Relaxed structures: Cu(001) on NbN(110) (rock salt structure)

The metal film is strained to fit the substrate, and the learned potential PET-MAD placed it. DFT then relaxed the substrate's upper half and the film's two nearest planes, with the rest of the film rigid.

The substrate's slab alone (24 N and 24 Nb atoms), relaxed in r2SCAN+rVV10:
48
Lattice="3.1134 4.4031 0 -9.3404 4.4031 0 0 0 26.3782" pbc="T T F"
N -3.114 2.194 5.5
N 0 2.194 5.5
N -6.227 6.598 5.5
N -3.114 6.598 5.5
Nb 0 0.022 5.72
Nb -6.227 4.425 5.72
Nb -3.114 4.425 5.72
Nb 0 4.425 5.72
Nb -1.557 1.99 6.86
Nb -7.784 6.393 6.86
Nb -4.67 6.393 6.86
Nb -1.557 6.393 6.86
N -7.784 4.137 7.06
N -4.67 4.137 7.06
N -1.557 4.137 7.06
N 1.557 4.137 7.06
Nb 0 0 8.599
N -3.113 2.201 8.599
N 0 2.201 8.599
Nb -6.227 4.403 8.599
Nb -3.113 4.403 8.599
Nb 0 4.403 8.599
N -6.227 6.605 8.599
N -3.113 6.605 8.599
Nb -7.783 6.347 10.038
Nb -1.555 6.337 10.037
Nb -1.557 1.929 10.054
N -4.671 4.139 10.128
N 1.556 4.139 10.134
Nb -4.67 6.338 10.054
N -7.785 4.158 10.201
N -1.557 4.152 10.201
N -3.13 2.013 11.659
N 0.01 2.016 11.659
N -6.236 6.421 11.659
N -3.101 6.418 11.655
Nb -6.18 4.215 11.877
Nb -3.162 4.218 11.878
Nb 0.028 4.214 11.892
Nb -6.256 8.623 11.892
Nb -1.56 1.772 13.068
Nb -4.675 2.234 13.084
Nb 1.56 2.225 13.082
N -7.779 4.202 13.063
N -1.562 4.192 13.063
Nb -4.668 6.172 13.072
N -4.671 4.199 13.504
N 1.556 4.197 13.489

The substrate's slab alone (24 N and 24 Nb atoms), relaxed in r2SCAN+rVV10:
48
Lattice="3.1134 4.4031 0 -9.3404 4.4031 0 0 0 26.3782" pbc="T T F"
N -3.114 2.194 5.5
N 0 2.194 5.5
N -6.227 6.598 5.5
N -3.114 6.598 5.5
Nb 0 0.022 5.72
Nb -6.227 4.425 5.72
Nb -3.114 4.425 5.72
Nb 0 4.425 5.72
Nb -1.557 1.99 6.86
Nb -7.784 6.393 6.86
Nb -4.67 6.393 6.86
Nb -1.557 6.393 6.86
N -7.784 4.137 7.06
N -4.67 4.137 7.06
N -1.557 4.137 7.06
N 1.557 4.137 7.06
Nb 0 0 8.599
N -3.113 2.201 8.599
N 0 2.201 8.599
Nb -6.227 4.403 8.599
Nb -3.113 4.403 8.599
Nb 0 4.403 8.599
N -6.227 6.605 8.599
N -3.113 6.605 8.599
Nb -1.556 1.971 10.052
Nb -7.783 6.374 10.052
Nb -4.67 6.374 10.052
Nb -1.556 6.374 10.052
N -7.785 4.176 10.183
N -4.671 4.176 10.183
N -1.558 4.176 10.183
N 1.556 4.176 10.183
N -3.114 1.88 11.655
N -0.001 1.88 11.655
N -6.228 6.283 11.655
N -3.114 6.283 11.655
Nb -6.231 4.114 11.93
Nb -3.117 4.114 11.93
Nb -0.004 4.114 11.93
Nb -6.231 8.517 11.93
Nb -1.558 2.107 13.027
Nb -7.785 6.511 13.027
Nb -4.672 6.511 13.027
Nb -1.558 6.511 13.027
N -7.786 4.31 13.289
N -4.673 4.31 13.289
N -1.559 4.31 13.289
N 1.554 4.31 13.289

The strained film alone (36 Cu atoms), relaxed in r2SCAN+rVV10:
36
Lattice="3.1134 4.4031 0 -9.3404 4.4031 0 0 0 26.3782" pbc="T T F"
Cu 0.746 1.779 15.432
Cu -1.676 2.268 15.432
Cu -4.097 2.758 15.432
Cu -6.519 3.247 15.432
Cu 1.092 4.225 15.432
Cu -1.33 4.714 15.432
Cu -3.752 5.204 15.432
Cu -6.173 5.693 15.432
Cu -5.827 8.139 15.432
Cu -0.639 0.802 17.224
Cu -0.293 3.248 17.224
Cu -2.715 3.737 17.224
Cu -5.137 4.226 17.224
Cu -7.558 4.716 17.224
Cu 0.053 5.694 17.224
Cu -2.369 6.183 17.224
Cu -4.791 6.672 17.224
Cu -7.212 7.162 17.224
Cu 0.743 1.782 19.08
Cu -1.678 2.271 19.08
Cu -4.1 2.76 19.08
Cu -6.521 3.249 19.08
Cu 1.089 4.228 19.08
Cu -1.332 4.717 19.08
Cu -3.754 5.206 19.08
Cu -6.175 5.696 19.08
Cu -5.829 8.142 19.08
Cu -0.64 0.803 20.86
Cu -0.294 3.249 20.86
Cu -2.716 3.739 20.86
Cu -5.137 4.228 20.86
Cu -7.559 4.717 20.86
Cu 0.052 5.696 20.86
Cu -2.37 6.185 20.86
Cu -4.792 6.674 20.86
Cu -7.213 7.163 20.86
